Relaxed crystal structures

ZnGa3Sb3Te (Pmm2), relaxed in r2SCAN:
{"group": "Pmm2", "cell": {"a": 4.329, "b": 8.7, "c": 6.127}, "sites": [["Zn", "1a", 0, 0, 0], ["Te", "1c", 0.5, 0, 0.2593], ["Ga", "2h", 0.5, 0.2585, 0.51], ["Sb", "2g", 0, 0.2463, 0.7563], ["Ga", "1b", 0, 0.5, -0.0086], ["Sb", "1d", 0.5, 0.5, 0.2431]]}

ZnGa4As4Te (Imm2), relaxed in r2SCAN:
{"group": "Imm2", "cell": {"a": 4.047, "b": 20.439, "c": 5.761}, "sites": [["Zn", "2a", 0, 0, 0], ["Te", "2b", 0, 0.5, 0.7929], ["Ga", "4d", 0, 0.6096, 0.0496], ["As", "4d", 0, 0.1027, 0.7878], ["Ga", "4d", 0, 0.2003, 0.0347], ["As", "4d", 0, 0.7023, 0.781]]}

BeGa4As4Te (R3m), relaxed in r2SCAN:
{"group": "R3m", "cell": {"a": 4.006, "c": 49.062}, "sites": [["Be", "3a", 0, 0, 0], ["As", "3a", 0, 0, 0.0452], ["Ga", "3a", 0, 0, 0.1953], ["As", "3a", 0, 0, 0.2457], ["Ga", "3a", 0, 0, 0.3952], ["As", "3a", 0, 0, 0.4455], ["Ga", "3a", 0, 0, 0.5953], ["Te", "3a", 0, 0, 0.6494], ["Ga", "3a", 0, 0, 0.7952], ["As", "3a", 0, 0, 0.8455]]}

Ga4GeSiTe2 (I-4), relaxed in r2SCAN:
{"group": "I-4", "cell": {"a": 5.935, "c": 11.882}, "sites": [["Si", "2a", 0, 0, 0], ["Ge", "2c", 0, 0.5, 0.25], ["Te", "2b", 0, 0, 0.5], ["Te", "2d", 0, 0.5, 0.75], ["Ga", "8g", 0.2025, 0.2472, 0.1242]]}

Ga4GeSiTe2 (P-42c), relaxed in r2SCAN:
{"group": "P-42c", "cell": {"a": 5.933, "c": 11.878}, "sites": [["Si", "2e", 0, 0, 0], ["Te", "2f", 0.5, 0.5, 0], ["Ge", "2b", 0.5, 0, 0.25], ["Te", "2d", 0, 0.5, 0.25], ["Ga", "8n", 0.2493, 0.2046, 0.1237]]}
